Relaxed surfaces of HfTi5Te2 (P-4m2)

Miller indices refer to the conventional cell with roughly a = 5.2 Å, c = 5.2 Å. A slab's termination, or an adsorbate's site, needn't be the most stable one. Unless it was free, the lattice is the bulk crystal's, which may come from another functional.

A (101) slab (6 Hf, 12 Te and 30 Ti atoms), relaxed in r2SCAN+rVV10 with the first 16 atoms held:
48
Lattice="7.4107 0 0 -0.0407 10.4636 0 0 0 25.2362" pbc="T T F"
Hf 3.741 0.043 11.224
Ti 5.575 2.654 11.205
Hf 3.72 5.275 11.224
Ti 5.555 7.886 11.205
Ti 0.969 1.363 12.167
Ti 0.966 3.963 12.16
Ti 0.949 6.594 12.167
Ti 0.946 9.195 12.16
Ti 5.599 0.051 13.077
Ti 3.718 2.672 13.069
Ti 5.579 5.282 13.077
Ti 3.697 7.903 13.069
Te 2.851 0.054 14.031
Te 6.49 2.67 13.975
Te 2.831 5.286 14.031
Te 6.47 7.902 13.975
Hf 7.115 0.034 7.502
Hf 7.094 5.266 7.502
Ti 2.131 2.577 7.569
Ti 2.111 7.809 7.569
Ti 4.729 1.363 8.618
Ti 4.656 4 8.589
Ti 4.709 6.594 8.618
Ti 4.636 9.232 8.589
Ti 1.899 0.036 9.128
Ti -0.006 2.656 9.123
Ti 1.879 5.268 9.128
Ti -0.026 7.888 9.123
Te 2.744 2.662 10.347
Te 2.724 7.894 10.347
Te 6.6 0.035 10.357
Te 6.58 5.267 10.357
Ti 1.802 2.677 14.919
Ti 1.781 7.909 14.919
Hf 0.117 0.052 14.96
Hf 0.097 5.284 14.96
Ti 4.674 1.37 15.787
Ti 4.673 3.978 15.772
Ti 4.654 6.602 15.787
Ti 4.653 9.21 15.772
Ti 2.13 0.054 16.81
Ti 7.258 2.689 16.766
Ti 2.109 5.286 16.81
Ti 7.237 7.92 16.766
Te 2.801 2.676 17.592
Te 2.78 7.907 17.592
Te 6.502 0.07 17.679
Te 6.482 5.302 17.679

A (101) slab (12 Hf, 24 Te and 60 Ti atoms), relaxed in r2SCAN+rVV10 with the first 40 atoms held:
96
Lattice="10.4637 0 0 0.0577 14.8214 0 0 0 26.116" pbc="T T F"
Te 2.674 4.627 11.15
Te 7.905 4.627 11.15
Te 2.702 12.038 11.15
Te 7.934 12.038 11.15
Te 0.043 0.866 11.205
Te 5.275 0.866 11.205
Te 0.072 8.276 11.205
Te 5.304 8.276 11.205
Ti 2.661 1.825 12.085
Ti 7.893 1.825 12.085
Hf 0.058 3.67 12.104
Hf 5.29 3.67 12.104
Ti 2.69 9.236 12.085
Ti 7.922 9.236 12.085
Hf 0.087 11.08 12.104
Hf 5.318 11.08 12.104
Ti 1.388 6.436 13.047
Ti 3.988 6.429 13.04
Ti 6.62 6.436 13.047
Ti 9.22 6.429 13.04
Ti 1.417 13.847 13.047
Ti 4.017 13.84 13.04
Ti 6.648 13.847 13.047
Ti 9.249 13.84 13.04
Ti 2.686 3.683 13.949
Ti 7.918 3.683 13.949
Ti 2.715 11.093 13.949
Ti 7.947 11.093 13.949
Ti 0.058 1.811 13.956
Ti 5.29 1.811 13.956
Ti 0.087 9.222 13.956
Ti 5.318 9.222 13.956
Te 2.674 0.91 14.855
Te 7.905 0.91 14.855
Te 0.072 4.559 14.911
Te 5.304 4.559 14.911
Te 2.702 8.321 14.855
Te 7.934 8.321 14.855
Te 0.101 11.97 14.911
Te 5.333 11.97 14.911
Te 0.076 4.515 7.529
Te 5.308 4.515 7.529
Hf 0.005 0.232 8.37
Hf 5.236 0.232 8.37
Ti 2.692 5.242 8.421
Ti 7.924 5.242 8.421
Hf 0.09 7.634 8.356
Hf 5.322 7.634 8.356
Ti 2.604 12.789 8.406
Ti 7.836 12.789 8.406
Ti 1.381 2.699 9.434
Ti 3.98 2.739 9.44
Ti 6.612 2.699 9.434
Ti 9.212 2.739 9.44
Ti 1.414 10.077 9.446
Ti 4.03 10.129 9.415
Ti 6.646 10.077 9.446
Ti 9.262 10.129 9.415
Ti 2.688 7.405 10.058
Ti 7.919 7.405 10.058
Ti 0.077 13.011 10.121
Ti 5.309 13.011 10.121
Ti 2.717 14.77 10.102
Ti 7.949 14.77 10.102
Ti 0.033 5.619 10.168
Ti 5.265 5.619 10.168
Ti 2.702 5.577 15.806
Ti 7.934 5.577 15.806
Hf 0.08 7.284 15.835
Hf 5.312 7.284 15.835
Ti 2.733 12.985 15.874
Ti 7.965 12.985 15.874
Hf 0.098 14.791 16.043
Hf 5.33 14.791 16.043
Ti 1.4 10.108 16.639
Ti 4.018 10.122 16.641
Ti 6.632 10.108 16.639
Ti 9.25 10.122 16.641
Ti 3.997 2.746 16.659
Ti 9.229 2.746 16.659
Ti 1.367 2.754 16.672
Ti 6.599 2.754 16.672
Ti 2.714 7.534 17.644
Ti 7.946 7.534 17.644
Ti 2.676 0.035 17.665
Ti 7.908 0.035 17.665
Ti 0.072 5.252 17.68
Ti 5.304 5.252 17.68
Ti 0.076 12.563 17.685
Ti 5.308 12.563 17.685
Te 2.693 4.601 18.503
Te 7.924 4.601 18.503
Te 2.691 11.894 18.524
Te 7.923 11.894 18.524
Te 0.099 8.305 18.556
Te 5.331 8.305 18.556

A (112) slab (10 Hf, 20 Te and 50 Ti atoms), relaxed in r2SCAN+rVV10:
80
Lattice="7.3785 0 0 0 18.1761 0 0 0 24.6819" pbc="T T F"
Ti 4.392 0.246 7.769
Ti 6.648 4.781 7.762
Ti 4.392 9.334 7.769
Ti 6.648 13.869 7.762
Hf 3.966 5.889 7.926
Hf 3.966 14.977 7.926
Ti 7.102 1.242 8.002
Te 2.006 3.668 8.038
Ti 7.102 10.33 8.002
Te 2.006 12.756 8.038
Te 1.714 8.199 8.104
Te 1.714 17.287 8.104
Ti 4.808 3.024 8.678
Ti 6.235 7.553 8.707
Ti 4.808 12.112 8.678
Ti 6.235 16.641 8.707
Ti 2.794 1.458 9.738
Ti 0.882 5.994 9.727
Ti 2.794 10.546 9.738
Ti 0.882 15.082 9.727
Hf 0.024 2.976 10.086
Ti 3.697 7.506 10.112
Hf 0.024 12.065 10.086
Ti 3.697 16.594 10.112
Te 5.521 0.727 10.31
Te 5.531 5.298 10.322
Te 5.521 9.815 10.31
Te 5.531 14.386 10.322
Ti 2.804 4.548 10.703
Ti 2.804 13.636 10.703
Ti 0.902 0.015 10.752
Ti 0.902 9.103 10.752
Ti 4.592 3.01 11.773
Ti 6.484 7.547 11.793
Ti 4.592 12.098 11.773
Ti 6.484 16.635 11.793
Hf 3.594 0.003 12.341
Ti 0.068 4.547 12.341
Te 1.847 6.771 12.313
Hf 3.594 9.091 12.341
Ti 0.068 13.635 12.341
Te 1.847 15.859 12.313
Te 1.847 2.323 12.369
Te 1.847 11.411 12.369
Ti 6.484 1.546 12.889
Ti 4.592 6.083 12.909
Ti 6.484 10.634 12.889
Ti 4.592 15.171 12.909
Ti 0.902 9.078 13.93
Ti 0.902 18.166 13.93
Ti 2.804 4.545 13.979
Ti 2.804 13.634 13.979
Te 5.531 3.795 14.36
Te 5.521 8.366 14.372
Te 5.531 12.883 14.36
Te 5.521 17.454 14.372
Ti 3.697 1.588 14.57
Hf 0.024 6.117 14.596
Ti 3.697 10.676 14.57
Hf 0.024 15.205 14.596
Ti 2.794 7.635 14.944
Ti 2.794 16.723 14.944
Ti 0.882 3.099 14.955
Ti 0.882 12.187 14.955
Ti 6.235 1.54 15.975
Ti 4.808 6.069 16.004
Ti 6.235 10.628 15.975
Ti 4.808 15.157 16.004
Te 1.714 0.894 16.578
Te 2.006 5.425 16.644
Te 1.714 9.982 16.578
Te 2.006 14.513 16.644
Ti 7.102 7.851 16.68
Ti 7.102 16.939 16.68
Hf 3.966 3.204 16.756
Hf 3.966 12.292 16.756
Ti 6.648 4.312 16.92
Ti 4.392 8.847 16.913
Ti 6.648 13.4 16.92
Ti 4.392 17.935 16.913

A (110) slab (6 Hf, 12 Te and 30 Ti atoms), relaxed in r2SCAN+rVV10 with the first 16 atoms held:
48
Lattice="7.3785 0 0 0 10.497 0 0 0 25.1925" pbc="T T F"
Te 1.845 1.352 11.21
Te 5.534 3.897 11.21
Te 1.845 6.6 11.21
Te 5.534 9.145 11.21
Ti 6.458 1.293 12.146
Ti 0.921 3.955 12.146
Ti 6.458 6.542 12.146
Ti 0.921 9.204 12.146
Hf 3.689 0 13.064
Ti 3.689 2.624 13.064
Hf 3.689 5.249 13.064
Ti 3.689 7.873 13.064
Ti 0.921 1.293 13.983
Ti 6.458 3.955 13.983
Ti 0.921 6.542 13.983
Ti 6.458 9.204 13.983
Te 5.436 1.343 7.578
Te 1.943 3.906 7.578
Te 5.436 6.592 7.578
Te 1.943 9.154 7.578
Ti 2.62 1.302 8.449
Ti 4.758 3.947 8.449
Ti 2.62 6.55 8.449
Ti 4.758 9.195 8.449
Hf 0 0 9.358
Ti 0 2.624 9.409
Hf 0 5.249 9.358
Ti 0 7.873 9.409
Ti 4.532 1.291 10.293
Ti 2.846 3.957 10.293
Ti 4.532 6.54 10.293
Ti 2.846 9.206 10.293
Te 5.541 1.326 14.855
Te 1.837 3.922 14.855
Te 5.541 6.575 14.855
Te 1.837 9.171 14.855
Ti 2.753 1.33 16.028
Ti 4.625 3.919 16.028
Ti 2.753 6.579 16.028
Ti 4.625 9.167 16.028
Ti 0 2.624 16.539
Ti 0 7.873 16.539
Hf 0 0 16.836
Hf 0 5.249 16.836
Ti 4.803 1.397 17.613
Ti 2.576 3.852 17.613
Ti 4.803 6.645 17.613
Ti 2.576 9.1 17.613

A (211) slab (10 Hf, 20 Te and 50 Ti atoms), relaxed in r2SCAN+rVV10 with the first 24 atoms held:
80
Lattice="7.4107 0 0 0.0879 18.1094 0 0 0 24.6346" pbc="T T F"
Ti 3.711 2.988 10.712
Ti 1.899 7.525 10.711
Ti 3.755 12.043 10.712
Ti 1.943 16.579 10.711
Ti 5.569 1.473 11.797
Hf 0.041 6.012 11.782
Ti 5.613 10.527 11.797
Hf 0.085 15.067 11.782
Te 2.767 0.706 12.333
Ti 0.963 3.002 12.301
Te 2.845 5.279 12.301
Ti 4.697 7.532 12.318
Te 2.811 9.761 12.333
Ti 1.007 12.057 12.301
Te 2.889 14.334 12.301
Ti 4.741 16.587 12.318
Ti 5.593 4.5 12.852
Ti 7.449 9.018 12.853
Ti 5.637 13.555 12.852
Ti 7.493 18.073 12.853
Hf 3.734 2.988 13.923
Ti 1.896 7.503 13.938
Hf 3.778 12.043 13.923
Ti 1.94 16.558 13.938
Hf 0.167 3.271 7.577
Hf 0.211 12.325 7.577
Ti 5.465 7.708 7.693
Ti 5.509 16.763 7.693
Te 2.916 2.223 8.02
Ti 4.902 4.356 8.035
Te 2.717 6.612 8.045
Ti 0.787 8.881 8.005
Te 2.96 11.277 8.02
Ti 4.946 13.41 8.035
Te 2.761 15.667 8.045
Ti 0.831 17.936 8.005
Ti 5.774 1.478 8.61
Ti 5.818 10.533 8.61
Ti 7.276 6.009 8.686
Ti 7.32 15.063 8.686
Ti 1.839 4.434 9.72
Hf 3.77 8.99 9.655
Ti 1.882 13.489 9.72
Hf 3.814 18.045 9.655
Ti 0.952 1.478 10.049
Ti 0.996 10.532 10.049
Ti 4.703 5.988 10.078
Ti 4.747 15.042 10.078
Te 6.509 3.687 10.252
Te 6.547 8.308 10.256
Te 6.553 12.742 10.252
Te 6.591 17.362 10.256
Te 6.559 2.238 14.344
Te 6.603 11.293 14.344
Te 6.489 6.796 14.396
Te 6.533 15.85 14.396
Ti 0.975 4.545 14.54
Ti 1.019 13.599 14.54
Ti 4.634 0.025 14.56
Ti 4.678 9.08 14.56
Ti 3.782 6.065 14.9
Ti 3.826 15.12 14.9
Ti 1.829 1.515 14.976
Ti 1.873 10.57 14.976
Ti 5.778 4.491 15.916
Ti 5.822 13.546 15.916
Hf 7.281 9.02 16.141
Hf 7.325 18.075 16.141
Ti 4.847 1.714 16.592
Te 2.916 3.926 16.625
Ti 0.759 6.119 16.596
Te 2.771 8.32 16.576
Ti 4.891 10.769 16.592
Te 2.96 12.981 16.625
Ti 0.803 15.174 16.596
Te 2.815 17.375 16.576
Ti 0.207 2.833 16.894
Ti 0.251 11.888 16.894
Ti 5.383 7.148 16.955
Ti 5.427 16.202 16.955

A (102) slab (10 Hf, 20 Te and 50 Ti atoms), relaxed in r2SCAN+rVV10 with the first 32 atoms held:
80
Lattice="10.4637 0 0 -5.1742 11.7061 0 0 0 26.1287" pbc="T T F"
Te -2.587 8.777 10.983
Te 2.645 8.777 10.983
Ti 2.604 1.757 11.592
Ti 7.835 1.757 11.592
Te -0.014 0.621 12.227
Te 5.217 0.621 12.227
Ti 0 3.53 12.191
Ti 5.232 3.53 12.191
Ti -1.301 6.46 12.211
Ti 1.33 6.469 12.206
Ti 3.931 6.46 12.211
Ti 6.562 6.469 12.206
Hf 0.029 9.383 12.191
Hf 5.261 9.383 12.191
Ti -2.575 11.139 12.758
Ti 2.657 11.139 12.758
Te 2.616 4.1 13.329
Te 7.848 4.1 13.329
Ti -2.599 8.787 13.937
Ti 2.632 8.787 13.937
Hf 0 4.706 14.537
Hf 5.232 4.706 14.537
Ti 0.029 10.559 14.537
Ti 5.261 10.559 14.537
Ti 1.301 1.793 14.552
Ti 3.902 1.784 14.556
Ti 6.533 1.793 14.552
Ti 9.134 1.784 14.556
Te 0.014 7.651 14.572
Te 5.246 7.651 14.572
Ti -2.604 6.462 15.103
Ti 2.628 6.462 15.103
Hf 0.006 6.775 7.39
Hf 5.238 6.775 7.39
Te 0.013 9.97 7.447
Te 5.244 9.97 7.447
Ti -0.042 1.138 7.473
Ti 5.19 1.138 7.473
Ti 1.216 4.133 7.658
Ti 6.448 4.133 7.658
Ti -1.313 4.154 7.759
Ti 3.919 4.154 7.759
Ti -2.602 8.97 8.158
Ti 2.63 8.97 8.158
Te 2.578 1.7 8.67
Te 7.81 1.7 8.67
Ti -2.61 6.495 9.081
Ti 2.622 6.495 9.081
Ti 0.041 8.215 9.736
Ti 5.273 8.215 9.736
Hf -0.027 2.383 9.781
Hf 5.204 2.383 9.781
Te 0.002 5.372 9.946
Te 5.234 5.372 9.946
Ti -3.912 11.121 9.866
Ti -1.265 11.133 9.878
Ti 1.319 11.121 9.866
Ti 3.966 11.133 9.878
Ti 2.613 4.117 10.383
Ti 7.844 4.117 10.383
Te -2.587 11.132 15.559
Te 2.644 11.132 15.559
Ti 2.61 4.114 16.238
Ti 7.842 4.114 16.238
Ti -3.924 8.879 16.744
Ti 1.308 8.879 16.744
Ti -1.28 8.876 16.758
Ti 3.952 8.876 16.758
Te -0.001 2.978 16.936
Te 5.23 2.978 16.936
Ti 0.018 6.154 16.944
Ti 5.25 6.154 16.944
Hf -5.158 11.691 17.118
Hf 0.074 11.691 17.118
Ti 2.628 1.577 17.302
Ti 7.86 1.577 17.302
Te -2.598 6.575 17.968
Te 2.634 6.575 17.968
Ti -2.54 10.764 18.357
Ti 2.691 10.764 18.357

A (111) slab (8 Hf, 16 Te and 40 Ti atoms, net moment 5.2 μB), relaxed in r2SCAN+rVV10:
64
Lattice="7.3785 0 0 0 12.8543 0 0 0 27.1539" pbc="T T F"
Ti 1.142 1.515 7.705
Ti 3.396 12.52 7.656
Ti 0.717 11.604 7.751
Te 1.839 4.328 8.371
Te 5.422 10.616 8.382
Hf 3.755 2.024 8.979
Hf 0.268 8.425 8.955
Ti 6.494 0.614 9.1
Ti 6.33 3.685 9.114
Ti 2.926 7.256 9.148
Ti 2.563 10.222 9.173
Te 5.634 6.411 9.803
Te 1.856 0.009 9.955
Ti 0.853 2.661 10.505
Ti 7.376 10.633 10.529
Ti 3.733 4.228 10.577
Ti 1.049 5.977 10.573
Ti 4.557 9.085 10.618
Ti 4.603 12.357 10.587
Te 5.514 2.164 11.417
Te 1.822 8.624 11.417
Ti 6.5 4.811 12.034
Hf 3.694 6.428 12.016
Ti 6.49 8.041 12.014
Hf 7.323 0 12.082
Ti 2.786 1.638 12.063
Ti 2.781 11.223 12.097
Te 1.869 4.253 12.817
Te 5.529 10.675 12.818
Ti 4.583 0.504 13.571
Ti 0.039 2.158 13.583
Ti 4.617 3.812 13.602
Ti 0.928 6.909 13.552
Ti 3.728 8.562 13.571
Ti 0.894 10.217 13.583
Te 1.84 0.046 14.336
Te 5.558 6.468 14.337
Ti 2.801 2.679 15.14
Hf 0.004 4.293 15.138
Ti 2.81 5.91 15.12
Ti 6.476 9.082 15.091
Hf 3.634 10.72 15.072
Ti 6.471 12.352 15.057
Te 5.512 2.097 15.737
Te 1.824 8.557 15.737
Ti 0.868 1.635 16.536
Ti 3.686 0.088 16.625
Ti 4.739 4.743 16.581
Ti 0.044 6.492 16.577
Ti 4.542 8.06 16.649
Ti 0.914 11.218 16.567
Te 5.545 10.711 17.199
Te 1.945 4.309 17.351
Ti 6.252 0.498 17.981
Ti 6.615 3.465 18.006
Ti 2.641 7.035 18.04
Ti 2.805 10.107 18.054
Hf 3.958 2.295 18.199
Hf 0.066 8.696 18.175
Te 1.733 0.105 18.772
Te 5.528 6.393 18.783
Ti 4.832 9.206 19.449
Ti 4.407 11.971 19.403
Ti 7.085 11.055 19.498

A (212) slab (12 Hf, 24 Te and 60 Ti atoms), relaxed in r2SCAN+rVV10 with the first 38 atoms held:
96
Lattice="7.4107 0 0 -0.105 22.1733 0 0 0 25.5049" pbc="T T F"
Ti 1.838 4.948 10.997
Te 2.787 7.709 11.043
Ti 3.653 10.498 11.011
Ti 5.491 16.035 10.997
Te 6.44 18.796 11.043
Ti 7.306 21.584 11.011
Ti 4.643 3.41 11.472
Ti 0.885 14.496 11.472
Ti 1.862 1.869 11.891
Hf -0.017 7.412 11.891
Te 6.426 10.193 11.864
Ti 5.515 12.956 11.891
Hf 3.636 18.499 11.891
Te 2.668 21.28 11.864
Ti 4.64 5.863 12.334
Ti 0.882 16.95 12.334
Ti 1.817 9.879 12.746
Ti 5.47 20.966 12.746
Te 6.524 1.554 12.791
Ti -0.02 4.342 12.759
Te 2.767 12.64 12.791
Ti 3.633 15.429 12.759
Ti 4.622 8.341 13.221
Ti 0.864 19.427 13.221
Hf 3.72 1.257 13.639
Te 2.753 4.038 13.613
Ti 1.841 6.8 13.639
Hf -0.037 12.343 13.639
Te 6.406 15.124 13.613
Ti 5.494 17.887 13.639
Ti 4.619 10.794 14.083
Ti 0.861 21.881 14.083
Ti 5.555 3.724 14.494
Te 6.504 6.485 14.54
Ti -0.04 9.273 14.508
Ti 1.797 14.81 14.494
Te 2.746 17.571 14.54
Ti 3.613 20.36 14.508
Ti 5.869 6.19 7.695
Te 6.53 8.987 7.652
Ti 2.111 17.277 7.695
Te 2.772 20.074 7.652
Ti 0.75 4.559 8.138
Ti 4.403 15.646 8.138
Ti 5.404 3.543 8.343
Hf 3.433 8.564 8.337
Ti 1.646 14.629 8.343
Hf 7.085 19.65 8.337
Te 6.452 0.311 8.438
Te 2.694 11.398 8.438
Ti 0.929 7.005 8.942
Ti 4.581 18.092 8.942
Ti 1.957 0.016 9.309
Te 2.821 2.803 9.316
Ti 3.756 5.715 9.269
Ti 5.61 11.102 9.309
Te 6.474 13.89 9.316
Ti -0.002 16.801 9.269
Ti 0.934 9.534 9.835
Ti 4.586 20.621 9.835
Hf 7.326 2.532 10.084
Ti 5.436 8.01 10.104
Hf 3.568 13.619 10.084
Ti 1.678 19.096 10.104
Te 6.436 5.292 10.245
Te 2.678 16.379 10.245
Ti 4.651 0.935 10.668
Ti 0.893 12.022 10.668
Ti 0.955 2.191 14.874
Ti 4.608 13.278 14.874
Te 2.777 8.954 15.244
Te 6.43 20.041 15.244
Ti 5.678 0.577 15.416
Ti 1.92 11.664 15.416
Hf 3.733 6.124 15.551
Hf -0.025 17.211 15.551
Ti 0.947 4.702 15.722
Ti 4.599 15.789 15.722
Te 2.805 0.336 16.246
Ti 3.654 3.168 16.229
Te 6.458 11.423 16.246
Ti 7.306 14.254 16.229
Ti 5.465 8.552 16.261
Ti 1.707 19.639 16.261
Ti 0.895 7.258 16.514
Ti 4.548 18.344 16.514
Te 6.567 2.767 17.039
Te 2.809 13.853 17.039
Ti 5.943 5.583 17.119
Ti 2.185 16.669 17.119
Ti 1.114 9.73 17.347
Hf 3.782 10.773 17.25
Ti 4.767 20.816 17.347
Hf 0.024 21.86 17.25
Ti 3.331 7.971 17.833
Ti 6.984 19.058 17.833
